Relaxed structures: Cmc21 K2S3(010) on P-1 HfZrO4(001) [baddeleyite (001)]

1 cell of K2S3(010) on 2 of HfZrO4(001), with [100] along [1-10]; the film is strained by +0.6% and −1.1% in the plane and +0.6% along its normal. The learned potential PET-MAD placed the film on the substrate, for up to three pairs of terminations. DFT then relaxed up to 6 Å on each side of the interface, with the rest of the substrate held and the rest of the film rigid, and the same atoms of each slab alone.

The interface (16 Hf, 16 K, 64 O, 24 S and 16 Zr atoms), relaxed in r2SCAN+rVV10:
136
Lattice="-5.1058 5.1936 0 -5.1307 -5.1936 0 0 0 53.76" pbc="T T F"
O -7.01 -1.061 6.717
O -1.892 -1.061 6.717
O -4.662 -3.581 7.037
O -4.649 1.612 7.037
Hf -3.125 -2.327 7.64
Hf -3.113 2.866 7.64
Zr -5.858 0.219 7.845
Zr -0.74 0.219 7.845
O -4.362 -1.016 8.381
O -4.349 4.178 8.381
O -7.433 1.336 8.777
O -2.315 1.336 8.777
O -7.093 -1.351 9.299
O -1.974 -1.351 9.299
O -5.138 -4.221 9.816
O -5.126 0.973 9.816
Zr -8.574 -0.189 10.21
Zr -3.456 -0.189 10.21
Hf -6.318 -2.779 10.592
Hf -6.305 2.415 10.592
O -4.654 -1.647 10.957
O -4.642 3.546 10.957
O -7.881 1.329 11.543
O -2.763 1.329 11.543
O -7.433 -1.22 11.86
O -2.314 -1.22 11.86
O -5.581 -3.424 12.531
O -5.569 1.769 12.531
Hf -3.854 -2.354 12.808
Hf -3.841 2.839 12.808
Zr -6.75 0.25 13.236
Zr -1.632 0.25 13.236
O -5.022 -0.838 13.511
O -5.01 4.355 13.511
O -8.329 1.379 14.223
O -3.211 1.379 14.223
O -7.831 -1.323 14.44
O -2.713 -1.323 14.44
O -6.02 0.894 15.152
O -0.902 0.894 15.152
Zr -9.411 -0.194 15.427
Zr -4.292 -0.194 15.427
Hf -7.201 -2.783 15.855
Hf -7.189 2.41 15.855
O -5.474 -1.713 16.132
O -5.461 3.48 16.132
O -8.753 1.296 16.835
O -3.635 1.296 16.835
O -8.27 -1.251 17.051
O -3.152 -1.251 17.051
O -6.444 -3.435 17.755
O -6.431 1.758 17.755
Hf -4.716 -2.366 18.032
Hf -4.704 2.828 18.032
Zr -7.612 0.239 18.46
Zr -2.494 0.239 18.46
O -5.885 -0.85 18.735
O -5.872 4.344 18.735
O -4.086 -3.826 19.447
O -4.074 1.368 19.447
O -8.694 -1.334 19.663
O -3.575 -1.334 19.663
O -6.883 0.883 20.376
O -1.764 0.883 20.376
Zr -5.155 -0.206 20.651
Zr -5.142 4.988 20.651
Hf -2.945 -2.794 21.079
Hf -2.933 2.399 21.079
O -6.336 -1.725 21.356
O -6.324 3.469 21.356
O -4.514 1.302 22.049
O -4.497 -3.925 22.054
O -4.011 -1.242 22.256
O -4.011 3.926 22.285
O -2.148 1.711 22.972
O -7.34 1.804 23.054
Hf -5.56 -2.394 23.237
Hf -5.579 2.849 23.29
Zr -8.456 0.172 23.703
Zr -3.416 0.277 23.672
O -6.749 -0.903 23.913
O -1.729 -0.913 24.097
O -4.94 1.39 24.619
O -4.89 -3.822 24.694
O -4.437 -1.289 24.817
O -4.402 3.889 24.922
O -7.669 0.79 25.628
O -2.666 0.865 25.651
Hf -3.151 -2.512 25.872
Zr -6.085 -0.438 25.94
Zr -0.863 -0.053 25.885
Hf -3.972 2.288 26.34
O -6.411 3.28 26.523
O -7.289 -1.837 26.651
O -5.066 0.733 27.212
O -4.09 -2.441 27.453
S -9.445 -0.08 28.205
S -1.176 0.483 28.532
S -4.1 3.147 28.882
K -7.08 2.313 29.005
K -5.855 -1.636 29.135
K -3.395 0.892 30.99
K -9.687 -0.173 31.296
S -3.806 -2.249 31.743
S -6.555 0.555 31.713
S -6.894 2.574 32.164
S -6.914 -2.592 33.126
S -1.425 0.58 33.572
S -3.808 2.949 33.557
K -4.585 -0.23 34.111
K -8.542 0.933 34.401
K -5.975 3.528 35.893
K -7.151 -2.829 36.188
S -3.986 -2.017 36.723
S -6.375 0.349 36.742
S -4.359 -0.008 37.179
S -9.477 -0.007 38.084
S -1.255 0.352 38.521
S -3.978 3.176 38.536
K -7.138 2.366 39.075
K -5.989 -1.664 39.366
K -3.423 0.931 40.858
K -9.704 -0.232 41.152
S -3.822 -2.248 41.706
S -6.539 0.579 41.687
S -6.911 2.591 42.142
S -6.934 -2.622 43.115
S -1.454 0.559 43.571
S -3.808 2.954 43.567
K -4.61 -0.26 44.015
K -8.565 0.919 44.21
K -6.194 3.312 45.613
K -7.116 -2.779 46.263
S -4.048 -2.1 46.541
S -6.445 0.323 46.542
S -4.491 -0.14 47.066

The strained slab of Cmc21 K2S3(010) alone (16 K and 24 S atoms), relaxed in r2SCAN+rVV10:
40
Lattice="-5.1058 5.1936 0 -5.1307 -5.1936 0 0 0 32" pbc="T T F"
S -9.648 -0.188 6.53
S -4.03 3.069 7.146
S -1.344 0.307 7.152
K -7.091 2.41 7.344
K -6.175 -1.874 7.932
K -3.443 0.916 9.396
K -9.709 -0.255 9.593
S -3.815 -2.26 10.072
S -6.573 0.544 10.068
S -6.912 2.56 10.517
S -6.916 -2.615 11.497
S -1.424 0.561 11.942
S -3.807 2.931 11.927
K -4.585 -0.249 12.481
K -8.541 0.914 12.772
K -5.974 3.51 14.264
K -7.15 -2.847 14.558
S -3.985 -2.036 15.093
S -6.374 0.331 15.113
S -4.358 -0.026 15.55
S -9.476 -0.026 16.454
S -1.254 0.334 16.892
S -3.977 3.158 16.907
K -7.137 2.348 17.445
K -5.988 -1.682 17.736
K -3.422 0.913 19.228
K -9.703 -0.25 19.523
S -3.821 -2.266 20.077
S -6.538 0.561 20.058
S -6.91 2.573 20.512
S -6.933 -2.64 21.486
S -1.454 0.54 21.942
S -3.807 2.935 21.938
K -4.609 -0.279 22.385
K -8.564 0.901 22.581
K -6.193 3.293 23.984
K -7.115 -2.797 24.634
S -4.047 -2.119 24.911
S -6.444 0.305 24.913
S -4.49 -0.158 25.436

The interface (16 Hf, 16 K, 64 O, 24 S and 16 Zr atoms), relaxed in r2SCAN+rVV10:
136
Lattice="-5.1058 5.1936 0 -5.1307 -5.1936 0 0 0 53.76" pbc="T T F"
O -7.438 -1.474 6.598
O -2.32 -1.474 6.598
O -5.143 -4.119 6.941
O -5.13 1.075 6.941
Zr -8.68 -0.184 7.495
Zr -3.561 -0.184 7.495
Hf -6.309 -2.714 7.776
Hf -6.297 2.479 7.776
O -4.774 -1.516 8.257
O -4.761 3.677 8.257
O -7.875 1.356 8.664
O -2.757 1.356 8.664
O -7.499 -1.195 9.169
O -2.381 -1.195 9.169
O -5.559 -3.468 9.705
O -5.547 1.725 9.705
Hf -3.865 -2.338 10.08
Hf -3.852 2.856 10.08
Zr -6.73 0.26 10.461
Zr -1.612 0.26 10.461
O -5.064 -0.885 10.825
O -5.051 4.308 10.825
O -8.319 1.36 11.421
O -3.2 1.36 11.421
O -7.856 -1.332 11.731
O -2.737 -1.332 11.731
O -6.02 0.894 12.417
O -0.902 0.894 12.417
Zr -9.411 -0.194 12.692
Zr -4.292 -0.194 12.692
Hf -7.201 -2.783 13.12
Hf -7.189 2.41 13.12
O -5.474 -1.713 13.397
O -5.461 3.48 13.397
O -8.753 1.296 14.1
O -3.635 1.296 14.1
O -8.27 -1.251 14.316
O -3.152 -1.251 14.316
O -6.444 -3.435 15.02
O -6.431 1.758 15.02
Hf -4.716 -2.366 15.297
Hf -4.704 2.828 15.297
Zr -7.612 0.239 15.725
Zr -2.494 0.239 15.725
O -5.885 -0.85 16
O -5.872 4.344 16
O -4.086 -3.826 16.712
O -4.074 1.368 16.712
O -8.694 -1.334 16.928
O -3.575 -1.334 16.928
O -6.883 0.883 17.64
O -1.764 0.883 17.64
Zr -5.155 -0.206 17.916
Zr -5.142 4.988 17.916
Hf -2.945 -2.794 18.344
Hf -2.933 2.399 18.344
O -6.336 -1.725 18.621
O -6.324 3.469 18.621
O -4.51 -3.909 19.324
O -4.497 1.284 19.324
O -4.014 -1.262 19.54
O -4.002 3.932 19.54
O -7.294 1.747 20.244
O -2.175 1.747 20.244
Hf -5.579 -2.377 20.521
Hf -5.566 2.817 20.521
Zr -8.475 0.228 20.949
Zr -3.357 0.228 20.949
O -6.747 -0.861 21.224
O -1.629 -0.861 21.224
O -4.93 -3.832 21.905
O -4.92 1.364 21.925
O -4.446 -1.331 22.2
O -4.43 3.866 22.217
O -7.715 0.897 22.824
O -2.604 0.9 22.841
Zr -6.037 -0.231 23.165
Zr -0.909 -0.211 23.175
Hf -3.804 -2.828 23.54
Hf -3.79 2.374 23.578
O -7.206 -1.718 23.901
O -2.079 -1.723 23.883
O -5.288 -3.942 24.458
O -5.314 1.231 24.506
O -4.874 -1.313 24.925
O -4.867 3.895 24.961
O -8.037 1.583 25.382
O -2.948 1.607 25.418
Hf -6.466 -2.452 25.84
Hf -6.481 2.785 25.798
Zr -4.166 0.223 26.147
Zr -9.203 0.217 26.201
O -2.407 -0.872 26.578
O -7.634 -1.048 26.651
O -5.629 -3.906 26.982
O -5.336 1.655 27.089
S -4.879 -1.366 28.344
S -3.227 -2.671 28.388
K -1.658 0.169 29.011
S -8.809 0.668 29.164
K -5.636 1.409 29.629
K -7.86 -1.338 31.156
K -3.986 -2.347 31.355
S -5.945 3.687 31.847
S -3.256 0.811 31.851
S -1.226 0.5 32.269
S -6.315 0.489 33.235
S -5.951 -1.533 33.688
S -8.335 0.837 33.673
K -3.981 2.851 34.227
K -2.832 -1.179 34.517
K -5.396 -3.777 36.009
K -6.547 0.253 36.304
S -3.382 1.064 36.839
S -5.771 3.43 36.858
S -3.755 3.073 37.295
S -3.767 -2.119 38.2
S -5.782 -1.76 38.637
S -8.504 1.064 38.652
K -1.428 0.254 39.191
K -5.385 1.417 39.482
K -7.949 -1.181 40.973
K -3.994 -2.344 41.268
S -3.218 0.834 41.822
S -5.935 3.661 41.803
S -1.201 0.479 42.258
S -6.33 0.459 43.231
S -5.981 -1.553 43.687
S -8.334 0.841 43.683
K -4.006 2.821 44.131
K -2.855 -1.193 44.326
K -5.615 -3.994 45.729
K -6.512 0.302 46.379
S -3.444 0.981 46.657
S -5.841 3.405 46.658
S -3.887 2.941 47.182

The interface (16 Hf, 16 K, 64 O, 24 S and 16 Zr atoms), relaxed in r2SCAN+rVV10:
136
Lattice="-5.1058 5.1936 0 -5.1307 -5.1936 0 0 0 53.76" pbc="T T F"
O -7.438 -1.474 6.718
O -2.32 -1.474 6.718
O -5.143 -4.119 7.061
O -5.13 1.075 7.061
Zr -8.68 -0.184 7.614
Zr -3.561 -0.184 7.614
Hf -6.309 -2.714 7.895
Hf -6.297 2.479 7.895
O -4.774 -1.516 8.377
O -4.761 3.677 8.377
O -7.875 1.356 8.784
O -2.757 1.356 8.784
O -7.499 -1.195 9.288
O -2.381 -1.195 9.288
O -5.559 -3.468 9.824
O -5.547 1.725 9.824
Hf -3.865 -2.338 10.199
Hf -3.852 2.856 10.199
Zr -6.73 0.26 10.581
Zr -1.612 0.26 10.581
O -5.064 -0.885 10.944
O -5.051 4.308 10.944
O -8.319 1.36 11.54
O -3.2 1.36 11.54
O -7.856 -1.332 11.85
O -2.737 -1.332 11.85
O -6.02 0.894 12.536
O -0.902 0.894 12.536
Zr -9.411 -0.194 12.811
Zr -4.292 -0.194 12.811
Hf -7.201 -2.783 13.239
Hf -7.189 2.41 13.239
O -5.474 -1.713 13.516
O -5.461 3.48 13.516
O -8.753 1.296 14.22
O -3.635 1.296 14.22
O -8.27 -1.251 14.436
O -3.152 -1.251 14.436
O -6.444 -3.435 15.139
O -6.431 1.758 15.139
Hf -4.716 -2.366 15.416
Hf -4.704 2.828 15.416
Zr -7.612 0.239 15.844
Zr -2.494 0.239 15.844
O -5.885 -0.85 16.119
O -5.872 4.344 16.119
O -4.086 -3.826 16.832
O -4.074 1.368 16.832
O -8.694 -1.334 17.048
O -3.575 -1.334 17.048
O -6.883 0.883 17.76
O -1.764 0.883 17.76
Zr -5.155 -0.206 18.035
Zr -5.142 4.988 18.035
Hf -2.945 -2.794 18.463
Hf -2.933 2.399 18.463
O -6.336 -1.725 18.74
O -6.324 3.469 18.74
O -4.51 -3.909 19.444
O -4.497 1.284 19.444
O -4.014 -1.262 19.66
O -4.002 3.932 19.66
O -7.294 1.747 20.363
O -2.175 1.747 20.363
Hf -5.579 -2.377 20.64
Hf -5.566 2.817 20.64
Zr -8.475 0.228 21.068
Zr -3.357 0.228 21.068
O -6.747 -0.861 21.343
O -1.629 -0.861 21.343
O -4.933 -3.834 22.043
O -4.918 1.363 22.031
O -4.433 -1.338 22.315
O -4.441 3.863 22.331
O -7.708 0.91 22.944
O -2.609 0.892 22.956
Zr -6.017 -0.214 23.278
Zr -0.922 -0.228 23.297
Hf -3.788 -2.828 23.697
Hf -3.795 2.375 23.67
O -7.208 -1.723 23.951
O -2.086 -1.712 24.046
O -5.31 -3.966 24.62
O -5.285 1.262 24.598
O -4.883 -1.269 24.989
O -4.878 3.888 25.096
O -8.012 1.554 25.536
O -2.9 1.576 25.524
Hf -6.461 -2.402 25.857
Hf -6.45 2.729 25.983
Zr -9.284 0.236 26.332
Zr -4.104 0.232 26.271
O -7.565 -0.967 26.695
O -2.633 -1.138 26.798
O -5.244 -3.329 27.15
O -5.467 1.374 27.178
S -4.933 4.262 28.642
K -3.417 -2.432 29.075
K -6.976 -1.393 29.139
S -2.739 0.764 29.573
S -0.705 0.493 29.911
S -5.64 0.546 31.12
S -7.64 1.015 31.545
S -5.327 -1.434 31.724
K -3.509 3.019 31.959
K -2.285 -0.924 32.34
K -4.742 -3.603 33.919
K -5.942 0.464 34.14
S -2.777 1.275 34.675
S -5.166 3.641 34.695
S -8.281 -1.91 35.132
S -3.162 -1.909 36.036
S -5.177 -1.549 36.474
S -7.899 1.275 36.489
K -0.823 0.465 37.028
K -4.78 1.628 37.318
K -7.344 -0.97 38.81
K -3.389 -2.133 39.105
S -5.33 3.872 39.64
S -2.613 1.044 39.659
S -5.728 -4.506 40.096
S -5.715 0.688 41.001
S -7.73 1.048 41.438
S -5.346 -1.322 41.453
K -3.376 3.062 41.992
K -2.227 -0.969 42.282
K -4.762 -3.516 43.769
K -5.991 0.413 44.041
S -2.793 1.268 44.626
S -5.156 3.656 44.63
S -8.275 -1.907 45.075
S -3.163 -1.894 46.019
S -7.918 1.284 46.438
S -5.172 -1.537 46.456
K -0.715 0.566 46.884
K -4.884 1.522 47.041

The strained slab of Cmc21 K2S3(010) alone (16 K and 24 S atoms), relaxed in r2SCAN+rVV10:
40
Lattice="-5.1058 5.1936 0 -5.1307 -5.1936 0 0 0 32" pbc="T T F"
K -7.415 -1.082 7.04
K -3.245 -2.03 7.17
S -2.571 1.045 7.609
S -5.323 3.868 7.62
S -5.678 -4.489 8.019
S -5.654 0.695 9.008
S -5.325 -1.335 9.448
S -7.68 1.049 9.438
K -3.391 3.003 10.009
K -2.144 -0.907 10.254
K -4.739 -3.559 11.779
K -5.91 0.454 12.074
S -2.745 1.265 12.609
S -5.134 3.631 12.628
S -8.249 -1.919 13.065
S -3.13 -1.918 13.97
S -5.145 -1.559 14.408
S -7.867 1.265 14.422
K -0.791 0.455 14.961
K -4.748 1.618 15.252
K -7.312 -0.98 16.744
K -3.357 -2.143 17.038
S -2.581 1.034 17.593
S -5.298 3.862 17.573
S -5.696 -4.516 18.03
S -5.683 0.678 18.934
S -5.314 -1.332 19.387
S -7.698 1.038 19.372
K -3.344 3.052 19.925
K -2.195 -0.979 20.216
K -4.73 -3.526 21.703
K -5.959 0.403 21.974
S -2.761 1.258 22.559
S -5.124 3.646 22.564
S -8.243 -1.916 23.009
S -3.131 -1.904 23.952
S -5.14 -1.546 24.389
S -7.886 1.274 24.372
K -0.683 0.557 24.818
K -4.852 1.512 24.975
